Relaxed structures from a DFT study of these cases:
- a Ga dangling bond (backed by two As and one O) with added H near the interface of Al2O3 on cation-terminated In0.5Ga0.5As(001)
- a Ga dangling bond (backed by two As and one O) near the interface of Al2O3 on cation-terminated In0.5Ga0.5As(001)

They can include metastable forms and reference structures, such as a clean host or a free molecule. Learned potentials proposed many of the starting structures, and made any amorphous part.

A periodic cell (Al58As48Ga28H3In28O98, net moment 1 μB), relaxed in r2SCAN:
263
Lattice="11.849 0 0 0 11.7451 0 0.4268 0.5867 31.418" pbc="T T T"
In 0.47 0.114 0.034
Ga 9.146 3.115 0.065
O 7.913 10.606 0.118
Ga 2.678 3.384 0.297
In 11.43 6.596 0.289
In 6.162 0.058 0.44
Ga 2.92 9.168 0.863
Ga 8.977 9.272 0.878
As 4.309 4.891 1.536
As 7.638 1.85 1.642
As 10.226 4.722 1.665
As 1.671 1.68 1.814
As 7.483 7.525 1.752
As 1.514 7.511 1.861
As 10.539 10.82 1.881
As 4.431 10.648 2.003
In 5.878 3.359 2.979
In 11.873 3.232 3.083
Ga 8.986 0.392 3.21
Ga 3.023 6.094 3.228
Ga 8.849 6.136 3.215
In 6.004 9 3.311
In 0.061 9.169 3.317
Ga 3.005 0.373 3.372
As 4.454 1.862 4.682
As 10.303 1.855 4.705
As 7.519 4.637 4.663
As 1.584 4.668 4.653
As 10.272 7.618 4.677
As 7.614 10.597 4.666
As 4.319 7.608 4.757
As 1.697 10.575 4.796
In 5.987 0.3 6.121
In 11.888 0.334 6.147
Ga 2.929 3.204 6.07
In 6.045 6.186 6.136
In 11.892 6.18 6.135
Ga 8.946 9.117 6.131
Ga 8.948 3.28 6.156
Ga 3.033 9.111 6.233
As 4.17 4.854 7.485
As 7.648 1.716 7.61
As 1.661 1.775 7.644
As 10.314 4.717 7.643
As 7.593 7.666 7.647
As 10.319 10.569 7.618
As 1.61 7.666 7.653
As 4.423 10.589 7.652
H 4.761 3.828 8.453
Ga 3.039 0.297 9.078
Ga 9 0.263 9.109
In 11.908 3.238 9.111
Ga 2.938 6.241 9.137
Ga 8.994 6.212 9.077
In 5.996 9.12 9.129
In 11.89 9.138 9.123
In 6.36 2.969 9.439
As 4.387 1.754 10.611
As 10.339 1.75 10.599
As 1.644 4.729 10.586
As 4.404 7.614 10.582
As 10.338 7.629 10.606
As 1.662 10.602 10.572
As 7.614 10.569 10.594
As 7.684 4.805 10.662
Ga 3.03 3.287 12.032
Ga 2.995 9.077 11.985
In 6.051 0.305 12.084
In 11.931 0.29 12.1
Ga 9.034 3.264 12.079
In 6.005 6.203 12.128
In 11.934 6.183 12.116
Ga 8.957 9.076 12.054
As 4.387 10.521 13.389
As 7.637 1.845 13.517
As 1.659 1.856 13.499
As 4.41 4.687 13.528
As 10.315 10.515 13.521
As 10.384 4.679 13.6
As 7.653 7.625 13.604
As 1.668 7.683 13.573
Ga 3.075 0.308 14.762
Ga 9.002 0.325 14.915
In 5.994 9.173 14.931
In 5.977 3.222 15.04
Ga 3.05 6.161 14.962
In 11.955 3.245 15.15
Ga 9.018 6.101 15.096
In 11.807 9.024 15.093
As 1.617 10.732 16.218
As 4.513 1.485 16.342
As 7.476 10.797 16.326
As 4.507 7.59 16.4
As 10.388 1.603 16.518
As 7.654 4.569 16.548
As 1.789 4.742 16.517
As 10.392 7.462 16.704
Ga 2.912 9.085 17.417
Ga 8.776 9.14 17.511
Ga 3.094 2.928 17.635
In 6.428 6.472 17.811
In 0.446 0.498 18.043
Ga 8.901 2.845 18.021
O 1.541 8.03 18.153
In 6.109 0.414 18.302
In 0.517 6.212 18.339
O 7.394 8.191 18.395
O 1.645 2.14 18.581
O 7.89 1.508 18.927
O 4.372 3.344 18.938
H 9.664 3.748 19.026
O 2.837 10.046 19.094
O 8.778 10.187 19.132
O 3.403 6.031 19.511
O 4.357 0.714 19.59
Al 1.385 9.006 19.598
O 5.757 10.269 19.679
O 0.771 4.633 19.773
Al 4.614 4.848 19.79
O 6.103 5.843 19.794
Al 7.253 9.319 19.775
O 11.529 9.341 19.837
O 11.708 11.766 19.969
Al 1.191 2.963 20.075
Al 10.232 10.655 20.138
Al 4.073 10.801 20.151
O 11.833 6.963 20.473
Al 4.417 2.254 20.576
Al 8.063 1.475 20.75
O 11.503 2.508 20.804
O 6.319 2.201 20.888
O 2.307 8.325 20.946
Al 3.144 6.819 21.001
O 9.624 0.495 21.117
O 2.645 2.933 21.084
O 7.239 8.218 21.197
Al 0.508 5.518 21.261
Al 11.048 8.347 21.341
O 4.801 4.024 21.37
Al 6.246 6.719 21.367
O 9.631 9.551 21.419
O 8.612 3.098 21.496
Al 11.468 0.862 21.655
O 3.243 10.612 21.802
Al 10.341 3.289 21.938
Al 6.755 3.685 21.907
O 7.389 11.91 21.9
O 2.174 5.663 21.996
O 4.598 6.929 21.987
O 4.352 1.19 22.158
O 11.009 4.909 22.236
O 1.305 0.919 22.38
Al 3.117 4.077 22.438
O 6.972 5.434 22.352
O 9.944 7.391 22.464
Al 8.54 8.55 22.499
O 0.385 9.05 22.521
Al 2.204 9.244 22.476
Al 6.032 1.073 22.598
Al 9.025 11.474 22.802
Al 2.925 12.099 22.816
O 10.908 11.431 23.036
O 11.065 2.287 23.22
O 6.564 2.68 23.348
Al 10.326 6.033 23.495
O 1.651 3.739 23.6
O 2.929 8.089 23.635
O 4.21 4.737 23.696
O 8.591 9.953 23.675
Al 1.107 2.046 23.792
Al 3.853 6.547 23.814
O 7.652 7.671 23.824
Al 11.853 10.214 23.826
O 8.876 1.159 23.929
Al 7.314 5.975 24.042
O 1.84 10.323 24.07
O 8.996 5.154 24.211
O 2.853 1.283 24.348
O 11.809 6.348 24.435
O 6.212 12.182 24.356
Al 7.369 1.758 24.595
Al 1.235 5.094 24.732
O 5.336 6.789 24.731
Al 10.366 1.639 24.875
Al 8.216 8.915 25.099
Al 2.451 8.97 25.102
O 12.145 1.41 25.214
Al 5.092 4.626 25.242
O 6.852 4.756 25.234
O 11.065 9.527 25.236
O 2.684 5.927 25.254
O 6.394 9.516 25.381
O 9.524 7.529 25.537
O 10.298 3.323 25.742
Al 8.598 4.108 25.674
Al 11.457 7.749 25.708
Al 6.111 11.195 25.831
Al 3.743 1.441 25.88
Al 5.44 8.134 25.903
O 4.686 2.997 25.957
O 7.881 2.493 26.058
O 1.295 8.294 26.212
O 3.775 8.737 26.218
O 9.795 12.197 26.234
O 1.087 4.278 26.304
O 4.607 11.77 26.519
O 8.631 9.662 26.697
Al 10.325 10.47 26.705
Al 0.786 1.015 26.831
O 4.59 5.33 26.906
Al 2.672 5.081 27.029
Al 9.428 6.624 27.049
O 2.44 1.465 27.112
Al 11.463 3.638 27.074
O 11.192 6.551 27.054
O 6.625 7.44 27.07
O 12.138 11.141 27.058
O 8.806 4.998 27.213
O 6.983 12.016 27.177
Al 8.511 1.21 27.328
Al 2.643 8.07 27.603
Al 4.921 3.628 27.733
O 11.597 2.041 27.845
O 1.958 6.425 27.986
Al 7.659 8.796 28.039
Al 5.666 6.296 28.131
O 3.164 3.781 28.204
O 10.853 9.423 28.218
Al 5.454 12.059 28.344
O 6.358 4.559 28.439
O 4.208 7.529 28.401
O 6.077 9.677 28.438
O 4.96 2.052 28.458
O 8.927 2.589 28.483
Al 12.147 6.182 28.462
O 8.904 7.432 28.458
Al 0.391 10.394 28.625
Al 3.127 1.926 28.75
Al 8.114 4.145 28.659
O 11.79 4.465 28.674
O 1.99 9.497 28.69
O 9.273 11.979 28.777
O 3.751 11.866 29.132
Al 10.553 1.412 29.186
Al 5.225 8.524 29.444
Al 10.014 8.447 29.471
O 8.453 9.461 29.528
O 6.231 7.08 29.73
O 11.467 7.168 29.689
O 11.765 11.76 29.704
Al 3.054 10.446 29.761
Al 8.111 11.125 29.78
O 6.558 12 29.815
O 1.765 2.111 29.903
Al 0.678 3.511 30.012
O 8.517 4.678 30.304
O 10.941 2.636 30.563
O 4.198 9.347 30.595
H 4.139 3.301 30.745
O 1.487 4.649 31.066
O 10.454 8.791 31.201
O 2.158 10.777 31.238
In 7.053 6.107 31.396

A periodic cell (Al58As48Ga28H3In28O98, charge +1), relaxed in HSE06:
263
Lattice="11.849 0 0 0 11.7451 0 0.4268 0.5867 31.418" pbc="T T T"
In 6.527 5.619 0.01
In 0.5 0.095 0.05
Ga 9.102 3.123 0.074
O 7.877 10.573 0.118
Ga 2.675 3.28 0.209
In 11.435 6.598 0.262
In 6.154 0.043 0.449
Ga 2.935 9.153 0.834
Ga 8.979 9.258 0.825
As 4.413 4.702 1.501
As 7.667 1.793 1.649
As 10.281 4.695 1.648
As 7.551 7.444 1.74
As 1.707 1.649 1.817
As 1.563 7.455 1.814
As 10.572 10.756 1.862
As 4.454 10.608 2.001
In 0.08 3.208 3.092
In 5.958 3.251 3.063
Ga 3.13 6.054 3.149
Ga 9.05 0.35 3.198
Ga 8.914 6.058 3.23
In 6.029 8.944 3.267
In 0.104 9.101 3.295
Ga 3.036 0.329 3.38
As 1.712 4.622 4.618
As 7.667 10.521 4.607
As 4.493 1.787 4.706
As 10.352 1.823 4.685
As 7.55 4.612 4.685
As 4.368 7.552 4.695
As 10.332 7.558 4.667
As 1.707 10.528 4.778
In 6.072 0.233 6.095
In 11.913 0.297 6.134
Ga 3.066 3.206 6.135
In 0.126 6.11 6.1
In 6.008 6.125 6.147
Ga 8.991 9.061 6.114
Ga 8.974 3.214 6.151
Ga 3.052 9.025 6.171
As 1.691 1.742 7.613
As 7.641 1.709 7.605
As 4.402 4.677 7.634
As 10.366 4.67 7.611
As 1.672 7.586 7.635
As 7.614 7.61 7.603
As 4.469 10.485 7.562
As 10.341 10.539 7.6
In 6.093 3.262 9.015
Ga 3.023 11.897 8.955
Ga 8.994 0.25 9.081
In 11.924 3.175 9.098
Ga 3.077 6.166 9.091
Ga 9.001 6.152 9.056
In 6.033 9.064 9.095
In 11.918 9.073 9.077
As 4.654 1.471 10.291
As 1.626 4.749 10.546
As 1.662 10.556 10.537
As 10.336 1.725 10.578
As 7.631 4.712 10.557
As 4.431 7.603 10.575
As 10.347 7.598 10.565
As 7.651 10.509 10.561
H 3.695 2.289 11.16
In 11.928 0.266 12.048
Ga 8.996 3.247 12.019
Ga 8.985 9.041 12.035
Ga 3.007 9.061 11.977
In 6.137 0.23 12.08
In 6.066 6.189 12.055
In 11.913 6.195 12.108
Ga 2.732 3.592 12.352
As 4.392 10.531 13.373
As 1.605 1.816 13.547
As 7.629 1.841 13.504
As 10.325 10.51 13.502
As 10.358 4.666 13.56
As 4.463 4.755 13.573
As 7.653 7.614 13.588
As 1.664 7.679 13.567
Ga 3.102 0.301 14.795
Ga 8.997 0.314 14.904
In 5.994 9.171 14.912
Ga 3.052 6.205 15.008
In 5.979 3.199 15.055
Ga 9.021 6.099 15.083
In 11.808 9.03 15.085
In 11.894 3.265 15.169
As 1.603 10.74 16.226
As 7.466 10.789 16.321
As 4.514 1.494 16.372
As 4.519 7.619 16.421
As 10.363 1.602 16.521
As 7.648 4.575 16.54
As 1.767 4.745 16.515
As 10.398 7.464 16.69
Ga 2.905 9.099 17.436
Ga 8.77 9.133 17.514
Ga 3.077 2.941 17.659
In 6.428 6.467 17.826
In 0.428 0.52 18.041
Ga 8.871 2.841 18.034
O 1.534 8.04 18.164
In 6.111 0.401 18.319
In 0.516 6.225 18.348
O 7.39 8.187 18.398
O 1.623 2.155 18.592
O 7.861 1.51 18.944
O 4.354 3.356 18.954
H 9.64 3.749 19.032
O 2.838 10.053 19.104
O 8.773 10.182 19.125
O 3.387 6.036 19.524
O 4.368 0.723 19.602
Al 1.381 9.014 19.61
O 5.761 10.282 19.678
O 0.744 4.643 19.777
Al 4.595 4.855 19.811
O 6.084 5.849 19.798
Al 7.25 9.316 19.775
O 11.534 9.36 19.853
O 11.672 11.787 19.95
Al 1.177 2.978 20.09
Al 10.218 10.658 20.143
Al 4.072 10.814 20.162
O 11.821 6.973 20.468
Al 4.411 2.265 20.593
Al 8.046 1.49 20.77
O 11.493 2.518 20.825
O 6.309 2.222 20.908
Al 3.126 6.824 21.012
O 2.305 8.336 20.952
O 9.606 0.5 21.124
O 2.634 2.947 21.093
O 7.223 8.221 21.199
Al 0.486 5.529 21.265
Al 11.041 8.355 21.344
O 4.785 4.033 21.386
Al 6.231 6.723 21.372
O 9.617 9.542 21.405
O 8.604 3.109 21.507
Al 11.454 0.865 21.648
O 3.23 10.632 21.804
Al 6.747 3.697 21.924
O 7.38 11.941 21.928
Al 10.33 3.298 21.954
O 2.151 5.672 21.999
O 4.585 6.933 21.989
O 4.344 1.201 22.174
O 10.989 4.921 22.244
O 1.287 0.936 22.388
Al 3.099 4.094 22.445
O 6.964 5.446 22.361
O 9.935 7.4 22.469
Al 8.531 8.557 22.497
O 0.379 9.055 22.523
Al 2.196 9.259 22.476
Al 6.022 1.096 22.623
Al 9.018 11.498 22.813
Al 2.908 12.117 22.823
O 10.903 11.438 23.019
O 11.047 2.314 23.246
O 6.563 2.697 23.366
Al 10.309 6.047 23.504
O 1.64 3.753 23.609
O 2.922 8.104 23.63
O 4.192 4.76 23.701
O 8.588 9.966 23.663
Al 1.08 2.066 23.794
Al 3.845 6.565 23.814
O 7.642 7.692 23.831
Al 11.845 10.225 23.814
O 8.88 1.166 23.956
Al 7.303 5.995 24.051
O 1.83 10.332 24.063
O 8.981 5.185 24.245
O 6.212 0.464 24.383
O 2.833 1.29 24.361
O 11.791 6.367 24.44
Al 7.375 1.775 24.605
Al 1.22 5.116 24.729
O 5.324 6.816 24.733
Al 10.347 1.685 24.91
Al 8.213 8.943 25.093
Al 2.439 8.98 25.091
O 12.125 1.463 25.235
Al 5.072 4.651 25.243
O 6.831 4.784 25.246
O 11.062 9.558 25.234
O 2.667 5.946 25.251
O 6.394 9.55 25.398
O 9.514 7.564 25.543
Al 8.569 4.145 25.713
Al 11.441 7.774 25.703
O 10.272 3.364 25.783
Al 3.729 1.467 25.886
Al 5.435 8.164 25.896
Al 6.118 11.229 25.862
O 4.655 3.031 25.966
O 7.873 2.522 26.062
O 1.284 8.316 26.208
O 3.765 8.762 26.206
O 9.786 0.504 26.282
O 1.069 4.313 26.308
O 4.616 11.817 26.545
O 8.634 9.7 26.686
Al 10.323 10.509 26.693
Al 0.774 1.054 26.839
O 4.563 5.361 26.9
Al 2.653 5.109 27.016
O 11.173 6.571 27.048
Al 9.411 6.654 27.047
O 2.428 1.489 27.122
Al 11.455 3.669 27.087
O 6.607 7.472 27.08
O 12.129 11.182 27.055
O 6.985 12.057 27.212
O 8.751 5.048 27.253
Al 8.496 1.286 27.373
Al 2.637 8.097 27.586
Al 4.883 3.67 27.732
O 11.587 2.074 27.872
O 1.955 6.457 27.979
Al 7.67 8.836 28.025
Al 5.631 6.333 28.118
O 3.133 3.814 28.205
O 10.861 9.454 28.203
Al 12.145 6.206 28.439
O 4.203 7.565 28.39
O 6.106 9.703 28.446
Al 5.447 12.126 28.351
O 4.942 2.104 28.471
O 8.81 2.674 28.533
O 6.291 4.619 28.47
O 8.898 7.465 28.458
Al 0.402 10.414 28.604
Al 8.031 4.223 28.714
O 11.781 4.497 28.681
O 1.998 9.532 28.673
Al 3.113 1.959 28.753
O 9.262 12.063 28.831
O 3.748 11.908 29.14
Al 10.604 1.395 29.224
Al 10.027 8.473 29.445
Al 5.228 8.56 29.416
O 8.481 9.506 29.504
O 6.2 7.102 29.748
O 11.476 7.185 29.673
Al 3.063 10.475 29.744
O 11.789 11.765 29.713
Al 8.089 11.156 29.77
O 6.54 12.034 29.831
O 1.748 2.126 29.914
Al 0.657 3.526 30.008
O 8.329 4.743 30.438
O 10.907 2.673 30.557
O 4.207 9.374 30.568
H 4.158 3.227 30.668
O 1.505 4.627 31.068
O 10.465 8.782 31.176
O 2.174 10.773 31.232

A periodic cell (Al58As48Ga28H3In28O98, charge +1), relaxed in HSE06:
263
Lattice="11.849 0 0 0 11.7451 0 0.4268 0.5867 31.418" pbc="T T T"
In 0.502 0.107 0.045
In 6.535 5.632 0.008
Ga 9.112 3.131 0.067
O 7.877 10.579 0.121
Ga 2.675 3.299 0.215
In 11.438 6.611 0.266
In 6.154 0.051 0.45
Ga 2.938 9.166 0.833
Ga 8.982 9.269 0.828
As 4.412 4.734 1.504
As 7.68 1.801 1.638
As 10.282 4.707 1.65
As 7.553 7.456 1.748
As 1.702 1.663 1.819
As 1.561 7.48 1.826
As 10.575 10.771 1.867
As 4.454 10.616 2.006
In 5.981 3.275 3.032
In 0.08 3.223 3.094
Ga 9.048 0.36 3.201
Ga 3.137 6.092 3.16
Ga 8.92 6.072 3.235
In 6.03 8.955 3.276
In 0.111 9.128 3.314
Ga 3.036 0.345 3.377
As 1.726 4.634 4.611
As 7.672 10.531 4.614
As 4.549 1.782 4.662
As 10.325 1.86 4.695
As 7.536 4.638 4.685
As 4.358 7.595 4.724
As 10.34 7.568 4.674
As 1.701 10.575 4.811
In 6.08 0.23 6.119
In 11.836 0.305 6.145
Ga 3.176 3.249 6.057
In 0.16 6.137 6.099
Ga 8.991 9.068 6.122
Ga 8.909 3.212 6.168
In 5.998 6.146 6.16
Ga 3.053 9.082 6.219
As 1.906 1.607 7.466
As 7.595 1.727 7.649
As 4.421 4.676 7.644
As 10.298 4.742 7.565
As 1.669 7.614 7.647
As 7.595 7.64 7.61
As 4.488 10.522 7.63
As 10.321 10.537 7.635
H 1.365 2.656 8.437
Ga 3.151 0.203 9.127
Ga 8.938 0.238 9.094
In 6.015 3.212 9.118
Ga 3.043 6.148 9.077
Ga 8.954 6.197 9.078
In 6.019 9.054 9.139
In 11.913 9.077 9.11
In 11.556 3.495 9.424
As 4.423 1.748 10.583
As 1.67 4.729 10.598
As 7.622 4.705 10.561
As 4.418 7.559 10.583
As 10.343 7.595 10.589
As 7.602 10.535 10.598
As 1.67 10.553 10.55
As 10.279 1.649 10.659
Ga 3.024 3.21 12.028
Ga 3.012 9.041 11.985
In 11.973 0.24 12.119
In 6.047 0.306 12.061
Ga 8.946 3.238 12.071
In 6.048 6.145 12.096
In 11.935 6.185 12.141
Ga 8.963 9.046 12.052
As 4.396 10.509 13.375
As 1.651 1.827 13.52
As 7.603 1.814 13.536
As 4.41 4.658 13.494
As 10.321 10.49 13.515
As 10.358 4.651 13.564
As 7.647 7.596 13.59
As 1.672 7.672 13.583
Ga 3.08 0.275 14.78
Ga 8.998 0.299 14.916
In 5.992 9.151 14.915
In 5.95 3.21 15.045
Ga 3.059 6.128 14.955
In 11.927 3.239 15.136
Ga 9.016 6.081 15.088
In 11.806 9.013 15.102
As 1.606 10.717 16.236
As 7.464 10.77 16.323
As 4.508 1.473 16.359
As 4.509 7.572 16.389
As 10.373 1.6 16.509
As 7.637 4.559 16.538
As 1.772 4.72 16.507
As 10.394 7.441 16.695
Ga 2.911 9.063 17.426
Ga 8.769 9.116 17.514
Ga 3.08 2.917 17.655
In 6.421 6.459 17.817
In 0.425 0.51 18.036
Ga 8.871 2.83 18.023
O 1.535 8.017 18.162
In 6.104 0.397 18.308
In 0.521 6.203 18.336
O 7.385 8.175 18.397
O 1.626 2.139 18.595
O 7.86 1.501 18.939
O 4.353 3.343 18.954
H 9.64 3.737 19.024
O 2.849 10.025 19.096
O 8.776 10.167 19.125
O 3.389 6.027 19.523
O 4.365 0.712 19.604
Al 1.384 8.997 19.604
O 5.763 10.274 19.677
O 0.748 4.633 19.775
Al 4.596 4.845 19.806
O 6.084 5.84 19.794
Al 7.249 9.307 19.771
O 11.539 9.351 19.851
O 11.672 11.778 19.948
Al 1.181 2.967 20.088
Al 10.221 10.647 20.14
Al 4.073 10.8 20.155
O 11.824 6.965 20.468
Al 4.411 2.255 20.591
Al 8.047 1.482 20.764
O 11.496 2.509 20.825
O 6.31 2.214 20.907
Al 3.13 6.817 21.009
O 2.304 8.327 20.953
O 9.607 0.493 21.122
O 2.635 2.94 21.096
O 7.227 8.214 21.198
Al 0.491 5.522 21.26
Al 11.045 8.347 21.342
O 4.787 4.027 21.385
Al 6.233 6.717 21.366
O 9.624 9.535 21.407
O 8.606 3.103 21.503
Al 11.456 0.854 21.64
O 3.229 10.627 21.799
Al 10.332 3.291 21.95
Al 6.749 3.692 21.918
O 7.383 11.938 21.931
O 2.155 5.667 21.999
O 4.588 6.93 21.988
O 4.346 1.197 22.176
O 10.995 4.914 22.241
O 1.286 0.93 22.387
Al 3.104 4.088 22.444
O 6.969 5.442 22.357
O 9.937 7.394 22.469
Al 8.534 8.553 22.495
O 0.38 9.05 22.525
Al 2.196 9.255 22.472
Al 6.025 1.095 22.621
Al 9.019 11.496 22.812
Al 2.909 12.112 22.82
O 10.904 11.437 23.02
O 11.048 2.317 23.25
O 6.566 2.698 23.364
Al 10.317 6.039 23.498
O 1.644 3.75 23.611
O 2.924 8.102 23.629
O 4.194 4.76 23.699
O 8.591 9.963 23.662
Al 1.079 2.064 23.79
Al 3.847 6.564 23.806
O 7.642 7.69 23.832
Al 11.847 10.223 23.812
O 8.883 1.164 23.959
Al 7.316 5.99 24.044
O 1.831 10.331 24.061
O 8.988 5.182 24.244
O 6.214 0.466 24.385
O 2.835 1.287 24.36
O 11.794 6.363 24.441
Al 7.378 1.777 24.603
Al 1.225 5.113 24.727
O 5.319 6.813 24.738
Al 10.35 1.687 24.909
Al 8.215 8.943 25.092
Al 2.441 8.979 25.089
O 12.127 1.465 25.235
Al 5.075 4.664 25.243
O 6.836 4.789 25.246
O 11.065 9.559 25.235
O 2.671 5.944 25.253
O 6.395 9.552 25.4
O 9.515 7.567 25.546
Al 8.572 4.146 25.713
Al 11.443 7.774 25.701
O 10.274 3.365 25.787
Al 3.732 1.473 25.882
Al 5.435 8.165 25.893
Al 6.12 11.232 25.863
O 4.656 3.039 25.968
O 7.874 2.523 26.064
O 1.286 8.316 26.207
O 3.766 8.765 26.207
O 9.79 0.507 26.286
O 1.071 4.316 26.31
O 4.62 11.825 26.548
O 8.635 9.702 26.686
Al 10.326 10.51 26.691
Al 0.777 1.058 26.838
O 4.566 5.367 26.906
Al 2.655 5.114 27.016
Al 9.412 6.658 27.049
O 2.432 1.494 27.121
Al 11.458 3.673 27.087
O 11.175 6.577 27.051
O 6.607 7.478 27.083
O 12.133 11.186 27.057
O 6.988 12.059 27.216
O 8.754 5.052 27.254
Al 8.498 1.289 27.372
Al 2.638 8.101 27.585
Al 4.885 3.676 27.731
O 11.594 2.08 27.875
O 1.958 6.461 27.981
Al 7.671 8.841 28.025
Al 5.632 6.338 28.12
O 3.134 3.819 28.208
O 10.861 9.461 28.208
Al 5.449 12.133 28.349
Al 12.147 6.213 28.441
O 4.203 7.571 28.394
O 4.945 2.111 28.475
O 8.821 2.679 28.536
O 6.295 4.624 28.473
O 8.9 7.469 28.462
O 6.109 9.71 28.451
Al 0.402 10.421 28.606
Al 3.116 1.964 28.749
Al 8.036 4.228 28.713
O 11.783 4.504 28.683
O 1.997 9.537 28.675
O 9.261 12.068 28.835
O 3.75 11.914 29.14
Al 10.601 1.406 29.221
Al 10.028 8.48 29.447
Al 5.228 8.567 29.417
O 8.482 9.509 29.508
O 11.479 7.192 29.678
Al 3.063 10.481 29.743
O 11.788 11.774 29.715
O 6.201 7.11 29.75
Al 8.088 11.16 29.771
O 6.54 12.04 29.835
O 1.757 2.135 29.92
Al 0.664 3.534 30.005
O 8.335 4.752 30.438
O 10.915 2.681 30.557
O 4.208 9.381 30.571
H 4.169 3.247 30.685
O 1.505 4.638 31.07
O 10.466 8.791 31.181
O 2.177 10.785 31.232
